Relaxed structures from a DFT study of one He atom in amorphous AlN

They can include metastable forms, forms that only their symmetry keeps from distorting, and reference structures, such as a clean host or a free molecule. Many lattices were held, and may come from another functional. Learned potentials proposed many of the starting structures, and made any amorphous part.

A cell of the film with one added He (54 Al, 1 He and 54 N atoms), relaxed in r2SCAN+rVV10:
109
Lattice="10.6413 0.0324 0.0757 0.0326 10.4312 -0.0131 0.0766 -0.0125 10.5771" pbc="T T T"
Al 8.009 2.422 0.243
N 0.088 7.559 0.199
Al 9.362 8.966 0.258
N 3.677 2.552 0.444
N 0.37 4.541 0.381
Al 3.384 8.985 0.469
Al 9.683 5.995 0.587
N 0.807 1.358 0.945
Al 5.567 2.332 0.909
N 5.105 9.189 1.014
N 6.927 3.664 1.108
N 2.993 5.273 1.418
Al 6.503 7.887 1.441
Al 0.041 3.085 1.52
N 5.994 6.11 1.569
N 9.041 2.196 1.832
Al 0.61 8.164 1.888
Al 1.23 5.25 2.002
N 2.251 9.076 2.006
N 9.724 9.444 2.042
Al 3.041 3.398 2.07
Al 10.077 0.754 2.205
N 8.99 5.873 2.316
Al 1.871 0.417 2.37
Al 7.387 4.967 2.39
N 5.98 1.415 2.508
Al 4.431 5.654 2.534
Al 5.558 10.068 2.546
N 1.198 3.629 2.891
N 2.978 1.644 3.037
N 0.831 6.693 3.049
N 6.888 8.831 3.005
Al 7.606 2.269 3.067
N 4.503 3.907 3.278
Al 4.624 2.035 3.526
Al 8.481 9.501 3.485
He 7.158 6.45 3.631
Al 3.123 8.504 3.587
N 0.473 0.712 3.779
Al 9.736 6.659 3.831
N 3.811 6.733 3.966
N 4.446 9.635 3.973
Al 1.653 2.309 4.133
N 7.348 3.932 4.124
N 8.202 0.904 4.31
Al 1.971 6.525 4.515
Al 6.001 8.583 4.602
N 9.368 8.449 4.685
Al 5.595 3.925 4.785
N 1.825 8.38 4.936
Al 0.315 9.398 4.937
Al 9.806 1.286 5.179
N 5.127 1.971 5.31
Al 4.383 0.051 5.599
Al 6.831 1.05 5.601
Al 8.545 4.385 5.58
N 9.448 6.021 5.628
Al 4.774 6.528 5.633
N 6.47 7.071 5.561
N 9.782 2.942 5.945
N 6.135 9.853 5.889
N 2.077 2.559 5.982
N 1.652 5.455 5.976
Al 8.245 7.48 5.96
Al 0.709 3.846 6.371
N 4.72 4.632 6.391
N 10.59 0.163 6.526
Al 3.921 2.753 6.533
Al 2.36 8.475 6.69
N 3.019 10.254 6.834
Al 0.215 6.31 6.904
N 3.724 7.231 7.024
Al 1.542 1.09 7.095
Al 3.06 5.501 7.214
N 7.794 4.201 7.289
N 7.357 1.198 7.395
Al 8.651 2.471 7.482
Al 6.915 9.699 7.498
N 8.314 8.393 7.639
N 0.786 7.976 7.67
Al 6.146 4.913 7.802
Al 9.997 9.307 7.789
N 10.69 4.791 8.018
N 4.346 1.92 8.158
Al 3.908 0.096 8.447
Al 4.646 7.669 8.611
Al 6.193 2.01 8.66
Al 9.015 4.536 8.74
N 5.46 9.43 8.659
N 1.354 2.071 8.823
N 2.848 4.689 8.902
N 6 6.452 8.889
Al 7.642 7.322 9.133
Al 1.084 3.961 9.229
N 9.183 2.644 9.32
N 5.85 3.801 9.261
Al 4.078 3.349 9.37
Al 1.292 8.461 9.48
N 10.262 9.957 9.501
Al 10.519 1.312 9.722
N 3.123 7.581 9.842
N 2.746 10.144 9.81
N 8.394 5.76 9.91
N 6.657 1.229 10.296
Al 2.367 1.42 10.33
Al 2.959 5.876 10.321
Al 6.316 9.842 10.278
Al 6.565 5.136 10.468
N 7.657 8.523 10.577

A cell of the film with one added He (54 Al, 1 He and 54 N atoms), relaxed in r2SCAN+rVV10:
109
Lattice="10.6413 0.0324 0.0757 0.0326 10.4312 -0.0131 0.0766 -0.0125 10.5771" pbc="T T T"
N 0.079 7.557 0.185
Al 9.363 8.97 0.237
Al 8.025 2.424 0.254
N 3.672 2.561 0.428
N 0.343 4.558 0.383
Al 3.38 8.987 0.435
Al 9.647 6.017 0.604
N 0.816 1.361 0.926
Al 5.574 2.375 0.876
N 5.102 9.187 0.968
N 6.952 3.686 1.125
N 2.989 5.283 1.387
Al 6.527 7.9 1.435
Al 0.047 3.087 1.504
N 5.981 6.134 1.585
N 9.054 2.202 1.832
Al 0.602 8.167 1.872
Al 3.037 3.407 2.048
Al 1.235 5.262 1.982
N 2.247 9.076 1.977
N 9.737 9.458 2.015
Al 10.09 0.763 2.191
N 8.892 5.971 2.326
Al 1.877 0.418 2.353
Al 7.343 5.005 2.447
N 5.974 1.451 2.472
Al 4.415 5.672 2.521
Al 5.547 10.115 2.465
N 1.198 3.641 2.875
N 6.907 8.937 2.924
N 2.97 1.658 3.013
Al 7.607 2.284 3.045
N 0.791 6.69 3.033
N 4.496 3.919 3.252
Al 4.617 2.04 3.495
Al 8.5 9.533 3.455
Al 3.122 8.516 3.558
N 0.48 0.719 3.765
Al 9.692 6.678 3.829
N 3.767 6.744 3.929
N 4.437 9.68 3.912
Al 1.655 2.321 4.118
N 7.357 3.896 4.128
N 8.208 0.92 4.298
Al 1.946 6.54 4.492
Al 6.008 8.691 4.495
N 9.378 8.474 4.658
Al 5.581 3.904 4.753
N 1.826 8.397 4.91
Al 0.322 9.414 4.918
Al 9.811 1.291 5.164
N 5.123 1.984 5.281
N 6.469 7.164 5.302
Al 4.788 6.6 5.55
Al 4.374 0.07 5.562
Al 6.837 1.074 5.588
Al 8.579 4.332 5.609
N 9.403 6.025 5.63
He 7.006 5.33 5.792
Al 8.217 7.529 5.882
N 6.12 9.883 5.859
N 2.094 2.567 5.967
N 9.819 2.929 5.959
N 1.646 5.469 5.961
Al 0.736 3.849 6.378
N 4.756 4.648 6.37
N 10.593 0.169 6.512
Al 3.933 2.764 6.517
Al 2.361 8.484 6.665
N 3.021 10.266 6.808
Al 0.196 6.31 6.891
N 3.749 7.253 6.977
Al 1.547 1.098 7.08
Al 3.088 5.518 7.171
N 7.373 1.184 7.388
N 7.818 4.113 7.352
Al 8.694 2.428 7.514
Al 6.908 9.708 7.464
N 0.784 7.975 7.643
N 8.298 8.395 7.592
Al 6.153 4.862 7.845
Al 9.992 9.305 7.759
N 10.69 4.793 8.014
N 4.37 1.932 8.136
Al 3.916 0.105 8.419
Al 4.653 7.678 8.578
N 5.465 9.435 8.63
Al 6.213 2.018 8.652
N 1.369 2.08 8.811
Al 9.03 4.51 8.762
N 6.008 6.452 8.838
N 2.853 4.7 8.87
Al 7.646 7.319 9.1
Al 1.085 3.973 9.226
N 9.221 2.621 9.348
N 5.837 3.797 9.313
Al 4.064 3.349 9.353
Al 1.275 8.457 9.455
N 10.276 9.945 9.475
Al 10.548 1.296 9.728
N 3.122 7.588 9.802
N 2.754 10.156 9.782
N 8.388 5.759 9.902
Al 6.325 9.845 10.247
N 6.67 1.238 10.287
Al 2.381 1.424 10.316
Al 2.972 5.886 10.29
Al 6.587 5.14 10.497
N 7.663 8.52 10.543

A cell of the film (54 Al and 54 N atoms), relaxed in r2SCAN+rVV10:
108
Lattice="10.6413 0.0324 0.0757 0.0326 10.4312 -0.0131 0.0766 -0.0125 10.5771" pbc="T T T"
Al 8.007 2.444 0.245
N 0.077 7.568 0.187
Al 9.359 8.979 0.244
N 3.672 2.559 0.436
N 0.341 4.561 0.391
Al 3.382 8.994 0.453
Al 9.648 6.02 0.606
N 0.807 1.366 0.934
Al 5.565 2.35 0.903
N 5.103 9.195 0.994
N 6.927 3.685 1.131
N 2.994 5.276 1.401
Al 6.524 7.894 1.439
Al 0.045 3.089 1.512
N 5.972 6.133 1.586
N 9.044 2.21 1.825
Al 0.602 8.172 1.875
Al 1.238 5.258 1.988
N 2.247 9.079 1.991
N 9.73 9.459 2.026
Al 3.042 3.401 2.063
Al 10.078 0.768 2.195
N 8.893 5.976 2.329
Al 1.871 0.421 2.361
Al 7.337 5.019 2.442
N 5.975 1.433 2.499
Al 4.416 5.664 2.535
Al 5.555 10.087 2.516
N 1.203 3.638 2.882
N 2.979 1.647 3.03
N 0.8 6.692 3.032
N 6.907 8.883 2.957
Al 7.603 2.293 3.051
N 4.5 3.915 3.281
Al 4.623 2.043 3.525
Al 8.491 9.525 3.469
Al 3.116 8.503 3.571
N 0.473 0.724 3.77
Al 9.702 6.691 3.825
N 3.775 6.73 3.95
N 4.454 9.622 3.946
Al 1.655 2.316 4.125
N 7.351 3.937 4.127
N 8.206 0.92 4.295
Al 1.945 6.53 4.502
Al 6.024 8.566 4.526
N 9.367 8.471 4.675
Al 5.603 3.936 4.782
N 1.817 8.388 4.92
Al 0.313 9.412 4.926
Al 9.806 1.301 5.17
N 5.13 1.953 5.304
N 6.51 6.985 5.339
Al 4.398 0.025 5.58
Al 6.834 1.032 5.581
Al 8.544 4.402 5.576
N 9.457 6.033 5.622
Al 4.784 6.526 5.58
N 9.78 2.954 5.943
Al 8.233 7.474 5.912
N 6.157 9.81 5.857
N 2.077 2.566 5.974
N 1.653 5.464 5.973
Al 0.71 3.854 6.372
N 4.726 4.632 6.382
N 10.588 0.172 6.516
Al 3.924 2.745 6.521
Al 2.366 8.478 6.67
N 3.027 10.258 6.816
Al 0.213 6.319 6.897
N 3.754 7.243 6.99
Al 1.542 1.096 7.084
Al 3.074 5.51 7.194
N 7.789 4.208 7.286
N 7.349 1.196 7.379
Al 8.643 2.478 7.471
Al 6.918 9.701 7.483
N 8.301 8.378 7.607
N 0.792 7.984 7.656
Al 6.141 4.907 7.807
Al 9.991 9.306 7.767
N 10.684 4.803 8.017
N 4.346 1.929 8.153
Al 3.906 0.105 8.434
Al 4.647 7.683 8.594
N 5.463 9.443 8.642
Al 6.191 2.012 8.657
Al 9.012 4.543 8.738
N 1.349 2.086 8.816
N 2.848 4.701 8.891
N 5.996 6.461 8.865
Al 7.639 7.323 9.118
Al 1.077 3.981 9.231
N 9.174 2.652 9.311
N 5.848 3.806 9.272
Al 4.072 3.356 9.363
Al 1.286 8.466 9.467
N 10.252 9.964 9.479
Al 10.512 1.319 9.706
N 3.124 7.592 9.821
N 2.74 10.153 9.794
N 8.381 5.763 9.91
N 6.66 1.242 10.294
Al 2.363 1.428 10.318
Al 2.977 5.889 10.306
Al 6.318 9.851 10.266
Al 6.571 5.139 10.484
N 7.657 8.527 10.556

A cell of the film with one added He (54 Al, 1 He and 54 N atoms), relaxed in r2SCAN+rVV10:
109
Lattice="10.48 -0.0149 0.0319 -0.0149 10.6329 0.0614 0.0319 0.0614 10.5229" pbc="T T T"
He 4.049 2.44 0.026
N 4.49 6.892 0.067
Al 6.415 7.065 0.073
Al 3.697 0.299 0.182
Al 0.716 0.809 0.303
Al 9.424 5.541 0.589
N 10.107 9.833 0.674
N 7.485 0.846 0.892
N 8.208 4.193 0.892
N 9.167 7.248 1.048
Al 8.248 9.604 1.24
Al 2.179 4.292 1.325
N 3.105 9.353 1.279
Al 9.629 3.235 1.536
Al 6.484 4.433 1.525
Al 1.201 6.616 1.63
N 0.366 4.906 1.697
N 6.472 6.269 1.841
N 4.543 0.925 1.902
Al 4.616 6.528 1.895
N 1.344 0.801 2.095
N 2.909 5.823 2.228
Al 6.458 1.514 2.258
Al 0.475 9.727 2.312
Al 3.004 0.102 2.543
Al 8.022 7.083 2.489
N 2.528 3.237 2.821
N 5.837 3.294 2.76
N 1.067 7.944 2.825
Al 4.185 2.458 2.89
N 7.607 8.938 2.934
Al 2.866 8.316 3.001
Al 1.096 2.123 3.426
N 9.866 3.039 3.394
N 4.586 7.659 3.363
Al 5.852 8.954 3.389
Al 10.295 4.932 3.61
N 7.36 1.087 3.887
Al 2.754 4.813 3.857
N 9.045 6.359 3.908
N 10.094 9.876 3.946
Al 10.221 7.91 4.179
N 2.7 9.82 4.163
Al 8.352 10.144 4.268
Al 8.464 2.482 4.506
Al 5.619 3.672 4.591
N 4.546 2.056 4.696
N 1.212 5.218 4.858
Al 4.819 6.707 5.018
N 5.615 9.7 5.044
Al 5.94 0.923 5.128
N 1.478 1.543 5.142
N 4.23 4.917 5.051
Al 1.063 10.163 5.155
N 7.321 3.906 5.268
Al 8.044 5.672 5.403
Al 3.835 9.444 5.529
N 6.555 6.81 5.821
Al 1.726 6.855 5.799
N 0.549 8.189 5.756
Al 3.177 1.711 5.866
N 3.475 7.646 5.948
Al 6.747 8.668 6.133
N 8.324 9.59 6.139
N 9.039 1.881 6.185
Al 0.305 1.676 6.593
Al 0.509 4.731 6.645
N 9.27 5.371 6.743
N 6.433 1.533 6.827
N 3.724 0.107 6.9
Al 7.733 3.036 6.91
Al 3.671 4.637 6.892
Al 8.024 0.547 7.049
Al 9.979 9.006 7.034
N 0.648 10.506 7.139
N 3.587 2.841 7.435
N 1.94 5.83 7.434
N 0.734 3.13 7.716
Al 6.149 6.653 7.717
Al 3.318 7.18 7.733
Al 4.9 1.533 7.824
N 6.155 8.562 7.885
N 4.556 5.8 8.009
Al 2.17 10.367 8.174
Al 9.055 6.277 8.316
Al 4.697 9.6 8.266
N 9.45 8.112 8.581
N 8.123 3.09 8.732
N 3.106 8.761 8.704
N 8.048 0.155 8.834
Al 2.264 2.793 8.818
Al 7.795 8.927 8.875
Al 9.928 3.494 9.032
N 7.316 6.17 9.074
Al 1.414 5.712 9.305
N 4.997 0.418 9.352
N 10.131 5.266 9.439
N 2.216 0.976 9.613
Al 7.251 4.364 9.708
Al 4.336 5.206 9.805
Al 8.473 1.599 9.932
N 2.557 4.342 9.991
Al 6.568 10.65 10.154
Al 10.251 8.214 10.33
N 1.432 7.249 10.394
N 10.129 2.306 10.531
N 5.638 4.187 10.458
Al 3.079 8.133 10.457
N 7.015 8.899 10.577

A cell of the film with one added He (54 Al, 1 He and 54 N atoms), relaxed in r2SCAN+rVV10:
109
Lattice="10.48 -0.0149 0.0319 -0.0149 10.6329 0.0614 0.0319 0.0614 10.5229" pbc="T T T"
N 4.51 6.873 0.057
Al 6.403 7.097 0.092
N 7.029 8.834 0.118
N 5.461 4.02 0.178
Al 3.647 0.272 0.323
Al 0.77 0.867 0.328
Al 9.501 5.537 0.594
N 10.175 9.852 0.713
N 7.535 0.822 0.944
N 8.234 4.232 0.881
N 9.223 7.235 1.069
N 3.074 9.321 1.167
Al 2.15 4.25 1.293
Al 8.327 9.629 1.277
Al 9.618 3.194 1.523
Al 4.602 2.988 1.586
N 4.62 1.11 1.717
Al 6.668 4.554 1.709
N 0.381 4.849 1.727
Al 1.294 6.647 1.683
N 6.465 6.348 1.88
Al 4.557 6.596 1.902
N 1.446 0.962 2.083
N 2.906 5.788 2.19
Al 6.464 1.444 2.33
Al 0.656 9.837 2.321
Al 8.073 7.084 2.481
N 2.993 3.205 2.559
N 6.04 3.272 2.759
N 1.122 8.043 2.857
Al 2.968 8.733 2.908
N 7.76 8.913 3.014
Al 3.199 1.275 3.087
N 4.561 7.744 3.346
N 9.693 2.967 3.387
Al 5.973 8.875 3.467
Al 0.465 1.565 3.57
Al 10.289 4.786 3.601
Al 2.813 4.681 3.759
N 7.304 1.004 3.949
N 9.023 6.219 3.88
N 10.209 10.402 3.924
Al 10.284 7.624 4.119
N 2.757 10.078 4.176
Al 8.444 10.179 4.32
Al 8.291 2.484 4.532
Al 5.454 3.51 4.502
N 4.451 1.881 4.629
N 1.214 5.169 4.789
N 4.2 4.879 5.031
Al 4.775 6.692 4.986
N 1.459 1.652 5.148
N 5.632 9.624 5.097
Al 5.878 0.844 5.166
Al 1.115 10.141 5.189
N 7.17 3.841 5.314
Al 7.963 5.581 5.41
Al 3.831 9.454 5.517
Al 1.734 6.833 5.724
N 0.507 8.192 5.653
N 6.519 6.777 5.831
Al 3.15 1.695 5.895
N 3.44 7.642 5.916
N 8.352 9.556 6.144
N 8.993 1.864 6.194
Al 6.767 8.625 6.175
Al 0.276 1.669 6.6
Al 0.473 4.706 6.617
N 9.222 5.348 6.739
N 3.714 0.082 6.932
N 6.389 1.464 6.857
Al 7.655 2.973 6.944
Al 3.62 4.62 6.867
Al 9.974 8.967 7.026
Al 7.997 0.508 7.063
N 0.661 10.474 7.121
N 3.576 2.825 7.434
N 1.892 5.822 7.382
N 0.698 3.119 7.72
He 5.899 3.921 7.693
Al 6.1 6.629 7.745
Al 3.269 7.165 7.695
Al 4.848 1.454 7.854
N 6.174 8.526 7.933
N 4.493 5.784 8.025
Al 2.175 10.359 8.198
Al 8.997 6.23 8.339
Al 4.69 9.56 8.306
N 9.435 8.073 8.592
N 3.078 8.717 8.667
Al 2.249 2.771 8.808
N 8.05 3.06 8.78
N 8.035 0.134 8.855
Al 7.804 8.931 8.922
Al 9.879 3.474 9.023
N 7.227 6.073 9.134
Al 1.394 5.689 9.273
N 4.966 0.369 9.399
N 10.117 5.241 9.425
N 2.222 0.997 9.606
Al 7.184 4.288 9.822
Al 4.287 5.211 9.833
Al 8.484 1.546 9.949
N 2.548 4.324 9.96
Al 6.532 10.64 10.237
N 1.431 7.195 10.397
Al 3.072 8.104 10.415
Al 10.291 8.22 10.356
N 10.111 2.301 10.514

A cell of the film with one added He (54 Al, 1 He and 54 N atoms), relaxed in r2SCAN+rVV10:
109
Lattice="10.48 -0.0149 0.0319 -0.0149 10.6329 0.0614 0.0319 0.0614 10.5229" pbc="T T T"
N 4.511 6.882 0.057
Al 6.407 7.103 0.084
N 7.053 8.831 0.105
N 5.458 4.043 0.192
Al 3.627 0.295 0.317
Al 0.758 0.87 0.319
Al 9.499 5.529 0.582
N 10.178 9.852 0.711
N 7.518 0.812 0.943
N 8.228 4.231 0.873
N 9.245 7.226 1.067
N 3.053 9.334 1.175
Al 2.142 4.254 1.295
Al 8.335 9.626 1.279
Al 9.613 3.196 1.522
Al 4.588 3.018 1.589
N 4.598 1.159 1.691
Al 6.671 4.565 1.71
N 0.374 4.842 1.723
Al 1.275 6.649 1.679
N 6.472 6.365 1.878
Al 4.554 6.586 1.904
He 5.473 9.541 1.871
N 1.441 0.979 2.073
N 2.894 5.795 2.186
Al 6.448 1.462 2.322
Al 0.675 9.841 2.314
Al 8.097 7.073 2.474
N 2.981 3.221 2.572
N 6.035 3.288 2.762
N 1.115 8.041 2.857
Al 2.961 8.713 2.915
N 7.794 8.888 3.03
Al 3.197 1.293 3.072
N 9.685 2.969 3.389
N 4.555 7.709 3.368
Al 6.019 8.768 3.525
Al 0.463 1.57 3.567
Al 10.291 4.783 3.603
Al 2.804 4.691 3.763
N 7.302 1.006 3.939
N 9.026 6.207 3.879
N 10.215 10.411 3.918
Al 10.276 7.628 4.119
N 2.757 10.072 4.172
Al 8.45 10.181 4.314
Al 8.285 2.486 4.538
Al 5.445 3.509 4.504
N 4.451 1.874 4.621
N 1.212 5.174 4.793
N 4.194 4.87 5.034
Al 4.763 6.676 4.996
N 1.459 1.653 5.146
N 5.639 9.613 5.096
Al 5.876 0.834 5.151
Al 1.117 10.146 5.184
N 7.152 3.85 5.324
Al 7.968 5.583 5.409
Al 3.834 9.446 5.512
N 0.508 8.195 5.65
Al 1.734 6.835 5.735
N 6.523 6.786 5.818
Al 3.152 1.685 5.89
N 3.444 7.638 5.929
N 8.356 9.563 6.146
N 8.983 1.881 6.203
Al 6.772 8.631 6.189
Al 0.271 1.674 6.596
Al 0.482 4.708 6.617
N 9.231 5.358 6.735
N 6.382 1.456 6.849
N 3.716 0.074 6.928
Al 7.609 2.976 6.949
Al 3.66 4.595 6.869
Al 9.981 8.972 7.022
Al 8.002 0.516 7.058
N 0.661 10.478 7.117
N 3.583 2.814 7.435
N 1.906 5.818 7.39
N 0.696 3.12 7.718
Al 6.121 6.613 7.737
Al 3.285 7.147 7.702
Al 4.851 1.454 7.857
N 6.178 8.517 7.939
N 4.527 5.753 8.023
Al 2.176 10.354 8.191
Al 9.008 6.234 8.336
Al 4.689 9.554 8.302
N 9.448 8.076 8.587
N 3.081 8.708 8.667
N 8.038 0.14 8.848
Al 2.247 2.772 8.805
N 8.019 3.066 8.777
Al 7.82 8.93 8.915
Al 9.863 3.476 9.008
N 7.242 6.082 9.136
Al 1.397 5.686 9.273
N 4.964 0.361 9.399
N 10.12 5.237 9.419
N 2.213 0.997 9.598
Al 7.162 4.299 9.813
Al 4.288 5.212 9.834
Al 8.468 1.554 9.953
N 2.551 4.321 9.961
Al 6.544 10.635 10.209
N 1.433 7.193 10.394
Al 3.066 8.111 10.421
Al 10.298 8.221 10.351
N 10.095 2.304 10.503

A cell of the film with one added He (54 Al, 1 He and 54 N atoms), relaxed in r2SCAN+rVV10:
109
Lattice="10.48 -0.0149 0.0319 -0.0149 10.6329 0.0614 0.0319 0.0614 10.5229" pbc="T T T"
N 4.532 6.888 0.079
Al 6.426 7.108 0.124
N 7.052 8.84 0.144
Al 3.661 0.277 0.338
Al 0.778 0.87 0.346
N 5.49 4.085 0.272
Al 9.53 5.542 0.626
N 10.193 9.856 0.738
N 8.257 4.249 0.925
N 7.542 0.826 0.964
N 9.253 7.238 1.1
N 3.082 9.33 1.192
Al 2.173 4.245 1.319
Al 8.345 9.639 1.301
Al 4.631 3.012 1.635
Al 9.635 3.197 1.551
N 4.637 1.128 1.727
Al 1.316 6.644 1.712
Al 6.694 4.573 1.766
N 0.407 4.843 1.756
N 6.491 6.371 1.92
Al 4.579 6.595 1.925
N 1.456 0.973 2.103
N 2.929 5.786 2.211
Al 0.68 9.838 2.342
Al 6.483 1.447 2.356
Al 8.103 7.094 2.511
N 3.014 3.208 2.593
N 6.076 3.272 2.806
N 1.145 8.042 2.882
Al 2.984 8.732 2.93
N 7.779 8.919 3.036
Al 3.215 1.279 3.098
N 9.702 2.97 3.419
N 4.572 7.741 3.37
Al 5.994 8.859 3.489
Al 0.472 1.562 3.593
Al 10.311 4.785 3.631
Al 2.832 4.684 3.787
N 9.047 6.221 3.908
N 10.226 10.397 3.944
N 7.325 1.003 3.975
Al 10.317 7.619 4.151
N 2.773 10.077 4.198
Al 8.461 10.176 4.343
Al 5.469 3.504 4.539
N 4.463 1.871 4.647
Al 8.301 2.488 4.57
N 1.236 5.173 4.817
Al 4.8 6.684 5.008
N 4.222 4.873 5.053
N 5.65 9.614 5.116
Al 5.891 0.832 5.176
N 1.458 1.644 5.17
Al 1.131 10.145 5.213
N 7.175 3.851 5.362
Al 7.991 5.587 5.443
Al 3.848 9.438 5.535
N 0.538 8.194 5.683
Al 1.762 6.831 5.764
N 6.543 6.776 5.849
Al 3.15 1.679 5.9
N 3.474 7.627 5.949
N 8.993 1.874 6.236
Al 6.785 8.62 6.199
N 8.37 9.553 6.168
Al 0.28 1.67 6.628
Al 0.501 4.709 6.646
N 9.258 5.374 6.766
N 3.72 0.056 6.946
N 6.391 1.449 6.869
Al 3.678 4.582 6.887
Al 7.628 2.969 6.983
Al 8.006 0.505 7.082
Al 9.995 8.968 7.051
N 0.672 10.476 7.148
N 3.57 2.794 7.431
N 1.929 5.812 7.417
N 0.703 3.121 7.745
Al 3.315 7.13 7.725
Al 4.838 1.413 7.844
Al 6.144 6.605 7.765
N 6.195 8.509 7.956
N 4.554 5.729 8.053
Al 2.188 10.344 8.218
Al 4.704 9.53 8.331
Al 9.031 6.243 8.37
N 9.46 8.084 8.623
N 3.092 8.692 8.685
Al 2.258 2.765 8.82
N 8.036 3.086 8.816
N 8.04 0.142 8.876
He 5.573 2.789 8.933
Al 7.823 8.933 8.947
Al 9.881 3.482 9.041
N 7.266 6.096 9.173
Al 1.419 5.685 9.302
N 4.971 0.343 9.41
N 10.14 5.242 9.456
N 2.232 0.992 9.624
Al 7.211 4.332 9.875
Al 4.312 5.218 9.877
Al 8.484 1.555 9.973
N 2.577 4.314 9.984
Al 6.539 10.636 10.258
N 1.451 7.19 10.427
Al 3.085 8.108 10.442
Al 10.314 8.223 10.385
N 10.114 2.305 10.531

A cell of the film with one added He (54 Al, 1 He and 54 N atoms), relaxed in r2SCAN+rVV10:
109
Lattice="10.48 -0.0149 0.0319 -0.0149 10.6329 0.0614 0.0319 0.0614 10.5229" pbc="T T T"
Al 6.383 7.099 0.075
N 6.992 8.834 0.084
N 5.443 4.033 0.179
Al 3.623 0.286 0.313
Al 0.743 0.886 0.32
Al 9.474 5.575 0.577
N 10.15 9.869 0.711
N 7.447 0.818 0.899
N 8.217 4.26 0.869
N 9.184 7.271 1.051
N 3.06 9.331 1.156
Al 8.288 9.602 1.238
Al 2.134 4.272 1.288
Al 9.622 3.256 1.522
Al 4.577 3.006 1.583
N 4.582 1.13 1.71
Al 6.651 4.566 1.701
N 0.362 4.885 1.719
Al 1.285 6.667 1.679
N 6.447 6.363 1.871
Al 4.541 6.612 1.888
N 1.418 0.983 2.083
He 9.251 1.051 2.146
N 2.891 5.806 2.184
Al 6.429 1.45 2.311
Al 0.639 9.854 2.324
Al 8.054 7.1 2.479
N 2.968 3.224 2.557
N 6.022 3.283 2.75
N 1.108 8.061 2.851
Al 2.953 8.75 2.898
N 7.741 8.935 2.997
Al 3.177 1.29 3.078
N 4.545 7.76 3.333
N 9.694 3.016 3.401
Al 5.955 8.893 3.451
Al 0.464 1.593 3.59
Al 10.283 4.822 3.609
Al 2.799 4.7 3.756
N 7.303 1.028 3.931
N 9.015 6.253 3.877
N 10.211 10.403 3.95
Al 10.277 7.661 4.125
N 2.744 10.093 4.17
Al 8.433 10.191 4.317
Al 8.283 2.513 4.534
Al 5.439 3.525 4.491
N 4.437 1.895 4.619
N 1.211 5.193 4.789
N 4.193 4.892 5.015
Al 4.769 6.704 4.97
Al 5.868 0.861 5.145
N 5.622 9.643 5.08
N 1.45 1.672 5.16
Al 1.11 10.15 5.199
N 7.145 3.868 5.314
Al 7.958 5.604 5.403
Al 3.822 9.463 5.506
Al 1.733 6.846 5.73
N 0.51 8.206 5.662
N 6.513 6.795 5.809
Al 3.142 1.7 5.89
N 3.444 7.649 5.913
N 8.338 9.569 6.138
N 8.97 1.892 6.199
Al 6.751 8.639 6.16
Al 0.255 1.686 6.603
Al 0.472 4.721 6.616
N 9.223 5.373 6.726
N 6.368 1.476 6.843
N 3.696 0.089 6.92
Al 7.6 2.992 6.942
Al 3.654 4.608 6.852
Al 9.963 8.983 7.023
Al 7.985 0.525 7.051
N 0.642 10.492 7.124
N 3.569 2.83 7.431
N 1.898 5.831 7.385
N 0.679 3.135 7.723
Al 6.107 6.622 7.721
Al 3.283 7.155 7.689
Al 4.836 1.471 7.849
N 6.151 8.528 7.911
N 4.518 5.757 8.011
Al 2.159 10.368 8.193
Al 8.992 6.246 8.328
Al 4.667 9.566 8.283
N 9.422 8.089 8.584
N 3.063 8.715 8.652
N 8.011 0.143 8.838
Al 2.233 2.786 8.802
N 8.008 3.079 8.771
Al 7.783 8.937 8.898
Al 9.849 3.488 9.019
N 7.224 6.09 9.124
Al 1.381 5.704 9.268
N 4.929 0.374 9.379
N 10.103 5.255 9.418
N 2.197 1.011 9.601
Al 7.15 4.308 9.806
Al 4.276 5.208 9.819
Al 8.433 1.56 9.945
N 2.533 4.335 9.956
Al 6.493 10.634 10.199
Al 10.278 8.243 10.346
N 1.411 7.21 10.393
Al 3.056 8.114 10.403
N 10.067 2.318 10.516
N 4.521 6.936 10.561
